Relaxed surfaces of NiMn2 (Immm)

Miller indices refer to the conventional cell with roughly a = 2.7 Å, b = 3.3 Å, c = 8.6 Å. A slab's termination, or an adsorbate's site, needn't be the most stable one. Unless it was free, the lattice is the bulk crystal's, which may come from another functional.

A (110) slab (24 Mn and 12 Ni atoms), relaxed in r2SCAN+rVV10:
36
Lattice="4.2154 0 0 0 8.7045 0 0 0 24.8046" pbc="T T F"
Mn 2.375 1.373 7.094
Mn 0.267 2.979 7.094
Mn 0.267 5.725 7.094
Mn 2.375 7.332 7.094
Ni 0.267 0 7.339
Ni 2.375 4.352 7.339
Ni 2.376 0 9.263
Mn 0.268 1.423 9.251
Mn 2.376 2.93 9.251
Ni 0.268 4.352 9.263
Mn 2.376 5.775 9.251
Mn 0.268 7.282 9.251
Ni 0.269 0 11.354
Mn 2.376 1.412 11.352
Mn 0.268 2.941 11.352
Ni 2.376 4.352 11.354
Mn 0.268 5.764 11.352
Mn 2.376 7.293 11.352
Ni 2.379 0 13.45
Mn 0.271 1.412 13.452
Mn 2.379 2.941 13.452
Ni 0.271 4.352 13.45
Mn 2.379 5.764 13.452
Mn 0.271 7.293 13.452
Ni 0.271 0 15.542
Ni 2.379 4.352 15.542
Mn 2.379 1.423 15.554
Mn 0.271 2.93 15.554
Mn 0.271 5.775 15.554
Mn 2.379 7.282 15.554
Ni 2.38 0 17.466
Ni 0.272 4.352 17.466
Mn 0.272 1.373 17.711
Mn 2.38 2.979 17.711
Mn 2.38 5.725 17.711
Mn 0.272 7.332 17.711
